Relaxed point defects in ScSnS2Br (Pnma)

Each is one defect in a periodic cell, named by the atoms that it adds and removes. Nearby atoms may have rearranged, and its site needn't be the most stable one. Unless it was free, the lattice is the bulk crystal's, which may come from another functional.

Sc in place of one Br atom (Br11S24Sc13Sn12, charge +1, atomic moments summing to 0.6 μB), relaxed in r2SCAN+rVV10:
60
Lattice="8.9779 -3.8461 0 0 11.5383 0 0 3.8461 14.19" pbc="T T T"
S 5.991 4.88 0.098
S 5.984 8.562 0.112
S 5.923 0.963 0.222
Sc 1.356 0.971 0.629
Sc 1.314 8.604 0.746
Sc 1.308 4.849 0.758
S 8.909 -1.012 1.617
S 8.863 2.884 1.57
S 8.886 6.772 1.561
Sn 4.878 6.693 1.78
Sn 4.527 -0.676 2.068
Sn 4.574 2.585 2.099
Br 2.589 4.714 3.12
Br 2.589 8.731 3.109
Br 6.954 8.693 3.844
Br 7.061 4.77 3.943
Br 7.076 0.994 4.016
Sn 0.113 10.666 4.207
Sn 0.145 2.802 4.307
Sc 2.855 0.976 4.853
Sn 0.522 6.739 5.328
S 4.365 2.79 5.563
S 4.321 6.733 5.583
S 4.318 10.661 5.564
Sc 5.838 4.907 6.356
Sc 5.786 8.596 6.363
Sc 5.972 0.929 6.504
S 7.597 -1.048 6.918
S 7.6 6.775 6.902
S 1.568 4.836 6.999
S 1.569 8.624 6.991
S 1.632 12.5 6.988
S 7.556 2.923 7.122
Sc 3.238 2.891 7.901
Sc 3.227 6.722 7.856
Sc 3.204 10.579 7.92
S 4.714 0.957 8.628
S 4.734 4.794 8.562
S 4.721 8.672 8.572
Sn 8.472 8.652 8.637
Sn 8.758 4.879 8.844
Sn 8.869 0.95 8.955
Br 1.788 2.881 10.118
Br 1.748 6.743 10.142
Br 1.792 10.571 10.129
Br 6.31 10.573 11.139
Br 6.256 2.885 11.297
Br 6.253 6.725 11.277
Sn 4.203 4.82 12.403
Sn 4.262 8.664 12.356
Sn 4.265 12.486 12.358
S 0.133 4.852 12.735
S 0.076 8.617 12.799
S 0.155 12.486 12.752
Sc 7.664 10.555 13.439
Sc 7.621 2.874 13.595
Sc 7.681 6.745 13.582
S 3.013 2.892 14.144
S 3.011 10.561 14.142
S 3.041 6.724 14.173

Sc in place of one Br atom (Br11S24Sc13Sn12, charge -1, atomic moments summing to 0.6 μB), loosely relaxed in r2SCAN+rVV10:
60
Lattice="8.9779 -3.8461 0 0 11.5383 0 0 3.8461 14.19" pbc="T T T"
S 3.049 -0.896 0.012
S 6.006 0.913 0.099
S 3.018 2.862 0.051
S 6.012 8.644 0.065
S 5.987 4.899 0.151
Sc 1.331 0.983 0.681
Sc 1.346 4.932 0.673
Sc 1.332 8.66 0.743
S 8.861 -0.903 1.527
S 8.885 2.924 1.554
S 8.852 6.776 1.553
Sn 4.903 6.769 1.852
Sn 4.74 -0.551 2.026
Sn 3.918 2.429 2.486
Br 2.666 5.159 3.039
Br 2.637 8.825 3.08
Sn 0.869 2.583 3.779
Br 6.886 4.68 3.933
Br 6.901 8.654 3.882
Br 7.186 0.961 4.155
Sn 0.094 10.83 4.202
Sc 2.827 0.86 4.859
Sn 0.337 6.648 5.26
S 4.342 2.729 5.613
S 4.32 6.731 5.592
S 4.371 10.593 5.591
Sc 5.786 4.872 6.343
Sc 5.82 8.571 6.393
Sc 5.956 0.879 6.533
S 7.558 6.727 6.93
S 1.523 4.816 6.988
S 1.57 8.619 6.989
S 1.621 12.412 7.043
S 7.553 -1.073 7.136
S 7.516 2.909 7.173
Sc 3.184 6.701 7.824
Sc 3.197 2.844 7.885
Sc 3.225 10.52 7.94
S 4.669 4.762 8.559
S 4.703 8.599 8.604
S 4.685 0.936 8.66
Sn 8.456 8.579 8.683
Sn 8.8 4.845 8.831
Sn 8.778 0.882 8.89
Br 1.746 2.853 10.097
Br 1.757 6.727 10.124
Br 1.892 10.533 10.193
Br 6.336 2.901 11.147
Br 6.27 10.558 11.169
Br 6.264 6.748 11.273
Sn 4.312 8.671 12.391
Sn 4.267 12.552 12.363
Sn 4.197 4.832 12.456
S 0.164 4.833 12.731
S 0.118 8.696 12.75
S 0.142 12.523 12.765
Sc 7.646 2.904 13.433
Sc 7.657 10.59 13.462
Sc 7.646 6.777 13.602
S 3.058 10.656 14.099

Sc in place of one Br atom (Br11S24Sc13Sn12, charge -3, atomic moments summing to 0.6 μB), loosely relaxed in r2SCAN+rVV10:
60
Lattice="8.9779 -3.8461 0 0 11.5383 0 0 3.8461 14.19" pbc="T T T"
S 3.056 -0.92 0.005
S 3.025 2.849 0.015
S 6.032 8.62 0.011
S 5.983 0.893 0.063
S 5.994 4.894 0.109
Sc 1.348 4.922 0.656
Sc 1.337 8.633 0.707
Sc 1.37 0.966 0.826
S 8.85 -0.887 1.536
S 8.875 2.91 1.531
S 8.846 6.728 1.562
Sn 4.9 6.754 1.848
Sn 4.696 -0.57 2.075
Sn 3.97 2.443 2.425
Br 2.673 5.216 3.01
Br 2.666 8.746 3.025
Sn 0.882 2.607 3.8
Br 6.931 8.646 3.912
Br 6.839 4.715 3.966
Sn 0.245 10.896 4.142
Br 7.164 0.97 4.176
Sc 2.864 0.908 4.801
Sn 0.345 6.688 5.333
S 4.32 2.77 5.631
S 4.284 6.755 5.646
S 4.321 10.57 5.582
Sc 5.748 4.871 6.354
Sc 5.799 8.633 6.427
Sc 5.878 0.882 6.499
S 1.506 4.846 7.004
S 7.53 6.703 6.996
S 1.551 8.622 7.021
S 1.605 12.428 7.005
S 7.558 -1.05 7.16
S 7.507 2.933 7.22
Sc 3.182 2.833 7.886
Sc 3.185 6.714 7.885
Sc 3.199 10.552 7.923
S 4.649 4.757 8.59
S 4.685 8.639 8.639
S 4.679 0.946 8.668
Sn 8.44 8.567 8.661
Sn 8.742 4.851 8.836
Sn 8.702 0.868 8.851
Br 1.77 2.866 10.124
Br 1.777 6.731 10.179
Br 1.908 10.535 10.205
Br 6.391 2.874 11.131
Br 6.352 10.541 11.119
Br 6.278 6.724 11.243
Sn 4.321 8.656 12.34
Sn 4.29 12.548 12.32
Sn 4.132 4.799 12.453
S 0.118 8.677 12.735
S 0.14 12.499 12.742
S 0.228 4.83 12.769
Sc 7.677 2.855 13.446
Sc 7.705 10.613 13.439
Sc 7.636 6.742 13.585
S 3.069 10.639 14.066

Sc in place of one S atom (Br12S23Sc13Sn12, charge +1), loosely relaxed in r2SCAN+rVV10:
60
Lattice="8.9779 -3.8461 0 0 11.5383 0 0 3.8461 14.19" pbc="T T T"
S 5.922 0.947 0.107
S 5.894 4.804 0.133
S 5.892 8.679 0.088
Sc 1.176 0.967 0.662
Sc 1.236 4.775 0.706
Sc 1.22 8.681 0.765
S 8.761 -0.961 1.467
S 8.765 6.75 1.494
S 8.8 2.853 1.561
Sn 4.87 -1.019 1.79
Sn 4.808 2.927 1.819
Sn 4.717 6.76 1.96
Br 2.585 0.986 3.04
Br 2.719 4.822 2.976
Br 2.657 8.629 3.032
Br 6.989 4.75 3.921
Br 6.764 0.982 3.958
Br 7.338 8.699 4.136
Sn 8.827 2.693 4.666
Sn 0.561 10.393 5.382
Sn 0.458 3.151 5.503
S 4.262 2.945 5.629
S 4.432 6.759 5.562
S 4.329 10.551 5.603
Sc 2.8 0.974 5.693
Sc 5.855 4.843 6.331
Sc 5.936 8.622 6.333
Sc 5.926 0.98 6.499
S 7.477 2.881 7.064
S 7.637 6.694 7.128
S 1.488 8.513 7.063
S 1.499 4.913 7.239
S 7.516 -0.917 7.26
Sc 3.289 6.741 7.763
Sc 3.193 10.152 7.948
Sn 0.571 12.479 7.934
Sc 3.232 3.306 8.022
S 4.007 0.953 8.236
S 4.857 4.957 8.621
S 4.819 8.535 8.608
Sn 8.686 4.813 8.988
Sn 8.919 0.925 9.358
Br 1.758 10.469 10.143
Br 1.888 6.753 10.17
Br 1.888 2.949 10.287
Br 6.173 2.852 11.157
Br 6.134 10.605 11.221
Br 6.209 6.749 11.273
Sn 4.158 4.828 12.347
Sn 4.122 8.67 12.366
Sn 4.049 12.489 12.408
S 0.052 4.801 12.655
S 0.1 8.672 12.68
S 0.105 12.495 12.726
Sc 7.637 2.914 13.425
Sc 7.673 6.733 13.494
Sc 7.63 10.541 13.475
S 2.964 6.708 14.104
S 2.986 10.59 14.148
S 2.973 2.902 14.153

Sc in place of one S atom (Br12S23Sc13Sn12, charge +3), relaxed in r2SCAN+rVV10:
60
Lattice="8.9779 -3.8461 0 0 11.5383 0 0 3.8461 14.19" pbc="T T T"
S 5.924 8.705 0.027
S 5.92 4.78 0.054
Sc 1.21 0.958 0.587
Sc 1.25 4.796 0.64
Sc 1.226 8.669 0.705
S 8.785 -0.97 1.368
S 8.808 2.852 1.44
S 8.779 6.766 1.423
Sn 4.912 -0.992 1.711
Sn 4.898 2.912 1.723
Sn 4.679 6.755 1.916
Br 2.748 4.79 2.892
Br 2.556 0.997 2.985
Br 2.695 8.658 2.962
Br 7.271 4.824 4.097
Br 7.337 8.657 4.137
Br 7.181 0.939 4.167
Sn 0.179 6.709 5.284
Sn 0.292 10.598 5.444
Sc 2.854 0.967 5.541
Sn 0.214 2.866 5.515
S 4.397 6.707 5.519
S 4.316 2.915 5.57
S 4.3 10.562 5.578
Sc 5.828 8.579 6.335
Sc 5.866 4.84 6.376
Sc 5.962 1.026 6.541
S 1.388 8.633 7.122
S 1.382 4.803 7.181
S 7.404 -1.006 7.304
S 7.443 2.925 7.272
S 7.522 6.767 7.26
Sc 3.165 6.712 7.673
Sc 3.202 3.268 7.966
Sc 3.203 10.192 7.959
S 4.07 0.961 8.237
S 4.73 4.967 8.606
S 4.711 8.483 8.59
Sn 8.947 8.669 8.58
Sn 8.711 4.793 9.407
Sn 8.848 0.916 9.727
Br 1.838 6.745 10.137
Br 1.907 2.897 10.239
Br 1.796 10.546 10.153
Br 6.34 2.842 10.984
Br 6.28 6.751 11.142
Br 6.159 10.598 11.144
Sn 4.167 4.827 12.3
Sn 4.162 8.655 12.301
Sn 4.07 12.5 12.374
S 0.076 4.781 12.551
S 0.142 8.656 12.565
S 0.135 12.528 12.643
Sc 7.647 2.915 13.34
Sc 7.714 6.748 13.389
Sc 7.626 10.519 13.424
S 3.026 6.681 14.043
S 3.006 2.924 14.094
S 3.017 10.594 14.052
S 5.968 4.795 14.177

Sc in place of one S atom (Br12S23Sc13Sn12, charge +5), loosely relaxed in r2SCAN+rVV10:
60
Lattice="8.9779 -3.8461 0 0 11.5383 0 0 3.8461 14.19" pbc="T T T"
S 5.981 4.762 0.009
S 5.937 8.641 0.097
Sc 1.281 0.895 0.521
Sc 1.381 4.844 0.719
Sc 1.285 8.662 0.737
S 8.843 -0.991 1.48
S 8.871 2.859 1.471
S 8.855 6.752 1.471
Sn 4.932 -1.014 1.734
Sn 4.968 2.925 1.675
Sn 4.781 6.703 1.912
Br 2.706 0.913 2.828
Br 2.701 4.777 3.036
Br 2.864 8.664 2.958
Br 7.229 1.012 3.959
Sn 0.062 2.771 4.021
Br 6.984 8.657 4.077
Br 7.371 4.888 4.342
Sc 2.886 1.018 5.357
Sn 0.484 6.732 5.383
Sn 0.188 10.54 5.528
S 4.47 6.727 5.732
S 4.464 2.772 5.864
S 4.371 10.709 5.861
Sc 6.24 0.897 6.35
Sc 5.864 8.643 6.595
Sc 5.923 4.902 6.657
S 1.509 4.888 7.107
S 1.377 8.623 7.136
S 7.542 2.806 7.3
S 7.507 -0.944 7.402
S 7.531 6.841 7.45
S 1.699 12.517 7.452
Sc 3.222 6.731 7.891
Sc 3.035 3.209 7.997
Sc 2.974 10.266 7.985
S 4.618 8.664 8.748
S 4.659 4.849 8.763
Sn 8.701 0.971 9.037
Sn 8.443 8.747 9.441
Sn 8.823 4.732 9.974
Br 1.936 2.878 10.307
Br 1.923 6.712 10.275
Br 1.829 10.596 10.325
Br 6.276 2.828 11.086
Br 6.513 6.753 11.055
Br 6.269 10.596 11.138
Sn 4.159 4.817 12.28
Sn 4.187 8.644 12.268
Sn 4.083 12.47 12.396
S 0.075 4.816 12.615
S 0.159 8.583 12.674
S 0.183 12.524 12.663
Sc 7.596 2.84 13.378
Sc 7.744 6.751 13.441
Sc 7.687 10.54 13.456
S 3.066 2.903 14.033
S 3.043 6.717 14.067
S 3.059 10.535 14.082
S 5.996 4.824 14.184

Sc in place of one S atom (Br12S23Sc13Sn12, charge -1), loosely relaxed in r2SCAN+rVV10:
60
Lattice="8.9779 -3.8461 0 0 11.5383 0 0 3.8461 14.19" pbc="T T T"
S 5.955 0.916 0.066
S 5.97 8.663 0.128
S 5.923 4.747 0.176
Sc 1.215 0.921 0.603
Sc 1.287 4.765 0.736
Sc 1.302 8.654 0.737
S 8.831 -0.999 1.482
S 8.832 6.699 1.531
S 8.875 2.86 1.579
Sn 4.977 -1.031 1.818
Sn 4.858 2.867 1.814
Sn 4.779 6.728 1.922
Br 2.62 0.902 2.885
Br 2.76 4.768 2.978
Br 2.788 8.654 2.988
Br 6.639 4.677 3.863
Br 6.885 0.976 4.032
Br 6.966 8.709 4.004
Sn 8.818 3.15 4.833
Sc 2.576 0.858 5.429
Sn 0.535 10.056 5.437
Sn 0.23 2.924 5.582
S 4.044 2.789 5.7
S 4.144 6.752 5.658
S 4.214 10.627 5.753
Sc 5.758 8.561 6.341
Sc 5.589 4.799 6.39
Sc 5.821 1.043 6.533
S 7.342 6.547 6.791
S 7.406 2.976 7.041
S 1.422 4.81 7.135
S 7.32 -0.891 7.254
S 1.476 8.806 7.52
Sn 0.946 12.27 7.712
Sc 3.103 6.763 7.926
Sc 3.139 2.985 8.091
Sc 3.402 10.481 8.216
S 4.805 8.496 8.644
S 4.628 4.847 8.664
S 4.7 1.069 8.755
Sn 8.623 1.111 8.985
Sn 8.653 6.136 9.101
Br 1.473 2.694 10.077
Br 1.818 6.654 10.263
Br 2.324 10.553 10.616
Br 6.323 2.93 11.197
Br 6.179 6.715 11.327
Br 6.177 10.533 11.301
Sn 4.14 4.778 12.314
Sn 4.105 8.627 12.341
Sn 4.192 12.514 12.321
S 0.059 4.732 12.65
S 0.157 8.677 12.725
S 0.106 12.458 12.746
Sc 7.716 2.892 13.444
Sc 7.66 10.502 13.538
Sc 7.698 6.703 13.554
S 3.023 2.875 14.143
S 2.988 6.652 14.089
S 3.05 10.575 14.11

Sc in place of one S atom (Br12S23Sc13Sn12, charge -3, atomic moments summing to 1.2 μB), relaxed in r2SCAN+rVV10:
60
Lattice="8.9779 -3.8461 0 0 11.5383 0 0 3.8461 14.19" pbc="T T T"
S 5.953 0.971 0.117
S 5.98 4.802 0.116
S 5.92 8.659 0.113
Sc 1.299 4.798 0.635
Sc 1.237 0.978 0.666
Sc 1.267 8.659 0.693
S 8.835 -0.939 1.488
S 8.858 2.85 1.472
S 8.835 6.735 1.478
Sn 4.864 -1.02 1.904
Sn 4.895 2.932 1.884
Sn 4.829 6.737 1.961
Br 2.71 4.806 2.926
Br 2.636 0.958 3.017
Br 2.718 8.622 2.953
Br 6.851 8.638 3.748
Br 6.637 0.979 3.752
Br 6.857 4.721 3.835
Sn 0.254 6.161 5.123
Sn 0.495 3.145 5.469
S 4.148 2.958 5.599
S 4.251 6.705 5.573
Sn 0.573 10.336 5.615
S 4.154 10.491 5.589
Sc 2.595 0.982 5.806
Sc 5.826 8.614 6.18
Sc 5.733 0.922 6.268
Sc 5.779 4.821 6.255
S 7.416 -1.001 6.902
S 7.385 2.752 6.929
S 7.471 6.702 6.988
S 1.445 8.508 7.349
S 1.417 5.044 7.415
Sc 3.32 6.761 7.863
Sc 3.135 3.277 8.017
Sc 3.207 10.212 7.991
Sn 0.39 12.494 8.011
S 4.131 0.984 8.22
S 4.907 8.576 8.534
S 4.857 4.892 8.582
Sn 8.377 1.55 9.149
Sn 8.892 4.513 9.544
Br 2.05 2.997 10.357
Br 2.32 6.871 10.441
Br 2.222 10.594 10.42
Br 6.16 2.875 11.222
Br 6.275 6.745 11.221
Br 6.224 10.648 11.191
Sn 4.223 8.713 12.227
Sn 4.038 12.496 12.336
Sn 4.102 4.848 12.373
S 0.077 8.628 12.639
S 0.073 4.836 12.672
S 0.117 12.509 12.677
Sc 7.637 2.885 13.505
Sc 7.678 6.748 13.472
Sc 7.669 10.564 13.479
S 2.983 2.916 14.118
S 3.002 6.712 14.107
S 3.02 10.584 14.094

Sc in place of one S atom (Br12S23Sc13Sn12, charge +2, atomic moments summing to 0.6 μB), loosely relaxed in r2SCAN+rVV10:
60
Lattice="8.9779 -3.8461 0 0 11.5383 0 0 3.8461 14.19" pbc="T T T"
S 5.925 0.943 0.105
S 5.893 4.811 0.14
S 5.898 8.676 0.079
Sc 1.183 0.966 0.65
Sc 1.242 4.768 0.711
Sc 1.225 8.695 0.764
S 8.762 -0.967 1.461
S 8.764 6.76 1.489
S 8.799 2.856 1.57
Sn 4.883 -1.019 1.772
Sn 4.814 2.923 1.804
Sn 4.688 6.766 1.948
Br 2.583 0.983 3.049
Br 2.696 4.809 2.995
Br 2.601 8.643 3.065
Br 7.044 4.808 3.931
Br 6.882 0.958 4.004
Br 7.394 8.679 4.158
Sn 8.875 2.805 4.519
Sn 0.48 10.495 5.366
Sn 0.409 3.007 5.517
S 4.449 6.735 5.529
S 4.297 2.932 5.624
S 4.359 10.56 5.599
Sc 2.836 0.963 5.686
Sc 5.866 4.823 6.344
Sc 5.902 8.604 6.321
Sc 5.961 1.018 6.525
S 7.516 2.909 7.047
S 1.498 8.563 7.026
S 1.489 4.853 7.197
S 7.631 6.712 7.161
S 7.515 -0.947 7.273
Sc 3.254 6.721 7.7
Sc 3.251 3.28 8.016
Sc 3.228 10.156 7.956
S 4.068 0.945 8.248
Sn 0.204 12.509 8.317
S 4.835 4.962 8.611
S 4.809 8.499 8.592
Sn 8.696 4.744 8.961
Sn 8.95 0.983 9.389
Br 1.903 6.753 10.14
Br 1.74 10.496 10.105
Br 1.855 2.916 10.247
Br 6.179 2.857 11.148
Br 6.139 10.598 11.21
Br 6.198 6.747 11.274
Sn 4.165 4.823 12.347
Sn 4.129 8.674 12.373
Sn 4.062 12.489 12.399
S 0.065 4.801 12.634
S 0.113 8.679 12.68
S 0.105 12.492 12.724
Sc 7.648 2.914 13.411
Sc 7.673 6.734 13.487
Sc 7.632 10.546 13.467
S 2.976 6.705 14.109
S 2.974 10.597 14.15
S 2.977 2.898 14.158

Sc in place of one S atom (Br12S23Sc13Sn12, charge +4, atomic moments summing to 0.6 μB), loosely relaxed in r2SCAN+rVV10:
60
Lattice="8.9779 -3.8461 0 0 11.5383 0 0 3.8461 14.19" pbc="T T T"
S 6.016 4.782 0.029
S 6.023 0.958 0.061
S 5.964 8.607 0.104
Sc 1.323 0.89 0.544
Sc 1.393 4.819 0.75
Sc 1.308 8.641 0.779
S 8.905 -1.026 1.543
S 8.884 2.84 1.506
S 8.895 6.752 1.51
Sn 4.999 2.935 1.71
Sn 4.963 -1.047 1.773
Sn 4.795 6.689 1.919
Br 2.875 0.924 2.773
Br 2.856 8.648 3.011
Br 2.713 4.767 3.061
Br 7.078 1.058 3.907
Br 6.989 8.671 4.056
Sn 0.172 2.729 4.156
Br 7.295 4.898 4.283
Sc 2.731 1.051 5.319
Sn 0.145 10.668 5.319
Sn 0.423 6.765 5.377
S 4.416 6.73 5.714
S 4.281 10.729 5.841
S 4.37 2.796 5.853
Sc 6.146 0.928 6.249
Sc 5.789 8.67 6.523
Sc 5.876 4.901 6.604
S 1.497 4.902 7.116
S 1.355 8.565 7.2
S 7.511 -0.933 7.272
S 7.477 2.795 7.266
S 7.525 6.884 7.299
S 1.688 12.512 7.519
Sc 3.209 6.751 7.906
Sc 3.025 3.223 8.019
Sc 2.934 10.244 7.969
S 4.677 4.859 8.749
S 4.641 8.683 8.722
Sn 8.655 0.97 8.982
Sn 8.421 8.75 9.146
Sn 8.91 4.725 9.98
Br 1.93 2.898 10.322
Br 1.948 6.687 10.313
Br 1.85 10.58 10.349
Br 6.451 6.735 11.132
Br 6.288 2.823 11.16
Br 6.29 10.602 11.166
Sn 4.226 4.802 12.307
Sn 4.238 8.641 12.283
Sn 4.098 12.455 12.418
S 0.106 4.811 12.64
S 0.166 8.576 12.702
S 0.22 12.504 12.717
Sc 7.642 2.821 13.455
Sc 7.767 6.753 13.473
Sc 7.73 10.529 13.473
S 3.094 2.87 14.066
S 3.084 6.726 14.073
S 3.069 10.524 14.119

Sc in place of one S atom (Br12S23Sc13Sn12, charge -2, atomic moments summing to 0.6 μB), relaxed in r2SCAN+rVV10:
60
Lattice="8.9779 -3.8461 0 0 11.5383 0 0 3.8461 14.19" pbc="T T T"
S 5.947 0.917 0.1
S 5.969 8.652 0.129
S 5.93 4.761 0.174
Sc 1.227 0.926 0.611
Sc 1.287 4.766 0.737
Sc 1.3 8.655 0.726
S 8.84 -0.998 1.504
S 8.841 6.701 1.538
S 8.88 2.865 1.58
Sn 4.984 -1.038 1.873
Sn 4.865 2.86 1.883
Sn 4.795 6.714 1.914
Br 2.68 0.902 2.862
Br 2.75 4.775 2.981
Br 2.782 8.642 2.98
Br 6.63 4.637 3.833
Br 6.712 0.936 3.935
Br 6.911 8.718 3.964
Sn 8.914 3.157 4.852
Sn 0.57 9.973 5.337
Sc 2.498 0.828 5.428
Sn 0.258 2.958 5.602
S 4.01 2.781 5.701
S 4.133 6.744 5.669
S 4.192 10.607 5.763
Sc 5.744 8.559 6.329
Sc 5.584 4.766 6.38
Sc 5.791 1.044 6.479
S 7.355 6.536 6.686
S 7.411 2.944 7.015
S 7.319 -0.862 7.236
S 1.438 4.814 7.183
S 1.489 8.811 7.513
Sn 0.965 12.303 7.704
Sc 3.121 6.763 7.953
Sc 3.134 2.96 8.129
Sc 3.398 10.497 8.22
S 4.827 8.507 8.642
S 4.734 1.056 8.744
S 4.654 4.844 8.658
Sn 8.587 1.105 8.964
Sn 8.612 6.173 9.006
Br 1.615 2.822 10.231
Br 1.855 6.679 10.293
Br 2.313 10.551 10.618
Br 6.321 2.931 11.217
Br 6.181 6.713 11.34
Br 6.199 10.535 11.294
Sn 4.117 4.782 12.338
Sn 4.112 8.621 12.345
Sn 4.187 12.517 12.314
S 0.049 4.751 12.673
S 0.138 8.674 12.738
S 0.093 12.458 12.746
Sc 7.7 2.893 13.477
Sc 7.656 10.509 13.544
Sc 7.687 6.703 13.571
S 3.016 2.868 14.13
S 2.987 6.665 14.09
S 3.047 10.573 14.11

Sc in place of one Sn atom (Br12S24Sc13Sn11, charge +1), loosely relaxed in r2SCAN+rVV10:
60
Lattice="8.9779 -3.8461 0 0 11.5383 0 0 3.8461 14.19" pbc="T T T"
S 5.972 0.964 0.114
S 5.965 4.798 0.117
S 5.962 8.665 0.127
Sc 1.291 0.957 0.787
Sc 1.307 4.805 0.756
Sc 1.301 8.664 0.752
S 8.864 2.886 1.533
S 8.843 6.715 1.545
S 8.851 -0.954 1.556
Sn 4.82 -0.96 1.891
Sn 4.827 2.882 1.886
Sn 4.827 6.728 1.876
Br 2.758 4.809 3.024
Br 2.748 8.653 3.025
Br 2.723 0.964 3.065
Br 7.162 4.805 4.121
Br 7.168 8.655 4.134
Br 7.249 0.959 4.152
Sn 0.252 2.823 5.071
Sn 0.255 6.788 5.09
Sn 0.318 10.574 5.237
S 4.414 2.872 5.605
S 4.364 6.757 5.604
S 4.382 10.571 5.639
Sc 5.759 0.949 6.44
Sc 5.747 4.845 6.408
Sc 5.769 8.651 6.433
S 1.578 4.808 6.622
S 1.428 8.673 7.005
S 1.426 12.474 6.995
S 7.501 6.725 7.17
S 7.59 -0.868 7.271
S 7.594 2.787 7.266
Sc 3.187 2.855 7.742
Sc 3.178 6.768 7.771
Sc 3.171 10.575 7.816
Sc 8.935 0.959 8.406
S 4.56 0.987 8.626
S 4.54 4.807 8.588
S 4.582 8.634 8.626
Sn 8.638 4.855 8.99
Sn 8.665 8.594 9.002
Br 1.429 3.067 9.896
Br 1.429 6.55 9.908
Br 1.75 10.572 10.112
Br 6.295 2.874 11.217
Br 6.272 6.72 11.229
Br 6.251 10.598 11.231
Sn 4.197 4.807 12.39
Sn 4.191 8.655 12.381
Sn 4.206 12.517 12.374
S 0.184 8.647 12.722
S 0.177 12.518 12.714
S 0.177 4.812 12.755
Sc 7.73 2.884 13.504
Sc 7.738 6.733 13.49
Sc 7.73 10.586 13.506
S 3.062 10.577 14.118
S 3.053 2.899 14.155
S 3.053 6.715 14.152

Sn in place of one Br atom (Br11S24Sc12Sn13, charge +1), loosely relaxed in r2SCAN+rVV10:
60
Lattice="8.9779 -3.8461 0 0 11.5383 0 0 3.8461 14.19" pbc="T T T"
S 6.04 0.955 0.112
S 6.051 4.849 0.066
S 6.045 8.594 0.074
Sc 1.362 0.952 0.561
Sc 1.351 4.792 0.75
Sc 1.361 8.664 0.741
S 8.959 -1.036 1.514
S 8.919 2.88 1.526
S 8.961 6.782 1.492
Sn 4.897 6.739 1.832
Sn 4.87 -0.786 1.929
Sn 4.911 2.73 1.891
Br 2.749 4.712 3.028
Br 2.758 8.722 3.016
Sn 2.986 1.011 3.94
Br 7.168 4.82 4.034
Br 7.124 0.954 4.099
Br 7.155 8.682 4.052
Sn 0.233 6.73 5.118
Sn 0.246 2.856 5.181
Sn 0.227 10.624 5.2
S 4.216 2.763 5.533
S 4.285 6.735 5.516
S 4.196 10.73 5.509
Sc 5.724 4.842 6.286
Sc 5.704 8.636 6.303
Sc 5.778 0.965 6.471
S 1.391 4.804 6.939
S 1.378 8.674 6.925
S 1.331 12.505 7.008
S 7.445 2.917 7.093
S 7.393 6.746 7.132
S 7.416 -0.987 7.17
Sc 3.13 6.729 7.727
Sc 3.083 2.887 7.838
Sc 3.065 10.599 7.835
S 4.565 4.787 8.488
S 4.542 8.69 8.488
S 4.527 0.968 8.603
Sn 8.655 0.977 8.94
Sn 8.618 4.807 8.911
Sn 8.5 8.657 8.956
Br 1.706 6.746 10.004
Br 1.633 2.884 10.056
Br 1.645 10.566 10.063
Br 6.323 10.561 11.14
Br 6.299 2.881 11.216
Br 6.307 6.714 11.207
Sn 4.248 4.807 12.355
Sn 4.259 8.658 12.383
Sn 4.271 12.487 12.383
S 0.204 4.821 12.638
S 0.212 8.637 12.729
S 0.243 12.496 12.71
Sc 7.759 2.876 13.502
Sc 7.795 6.747 13.485
Sc 7.748 10.556 13.454
S 3.134 2.917 14.141
S 3.093 10.561 14.133
S 3.136 6.687 14.151

Sn in place of one Br atom (Br11S24Sc12Sn13, charge +3), loosely relaxed in r2SCAN+rVV10:
60
Lattice="8.9779 -3.8461 0 0 11.5383 0 0 3.8461 14.19" pbc="T T T"
S 5.926 4.755 0.13
S 5.909 8.742 0.152
Sc 1.237 0.982 0.499
Sc 1.283 4.804 0.714
Sc 1.285 8.668 0.719
S 8.855 -0.995 1.449
S 8.84 2.886 1.468
S 8.9 6.795 1.517
Sn 4.897 -0.907 1.665
Sn 4.951 2.865 1.681
Sn 4.697 6.746 1.96
Br 2.752 4.736 2.981
Br 2.756 8.74 2.987
Br 7.164 4.784 4.022
Br 7.158 8.673 4.037
Br 7.235 0.963 4.143
Sn 2.915 0.941 4.455
Sn 0.124 2.972 5.147
Sn 0.081 10.472 5.082
Sn 0.392 6.727 5.227
S 4.337 6.71 5.539
S 4.34 2.771 5.57
S 4.359 10.676 5.559
Sc 5.8 4.843 6.346
Sc 5.785 8.578 6.34
Sc 5.909 0.965 6.544
S 1.535 12.471 6.867
S 1.439 4.782 6.968
S 1.451 8.679 6.97
S 7.477 6.729 7.141
S 7.507 -1.024 7.192
S 7.541 2.925 7.154
Sc 3.188 6.727 7.761
Sc 3.173 2.873 7.868
Sc 3.178 10.554 7.866
S 4.621 4.788 8.524
S 4.639 8.65 8.529
S 4.615 0.952 8.63
Sn 8.649 8.632 8.95
Sn 8.736 0.981 9.018
Sn 8.705 4.784 8.988
Br 1.75 6.717 10.045
Br 1.7 2.86 10.068
Br 1.75 10.595 10.09
Br 6.245 2.888 11.144
Br 6.279 6.777 11.139
Br 6.146 10.576 11.3
Sn 4.246 4.842 12.188
Sn 4.119 8.664 12.353
Sn 4.136 12.526 12.351
S 0.047 4.774 12.599
S 0.205 8.651 12.649
S 0.137 12.566 12.686
Sc 7.703 2.928 13.4
Sc 7.767 6.733 13.399
Sc 7.656 10.549 13.538
S 3.021 2.969 14.074
S 3.042 6.672 14.117
S 3.038 10.59 14.112
S 6.001 4.829 14.152
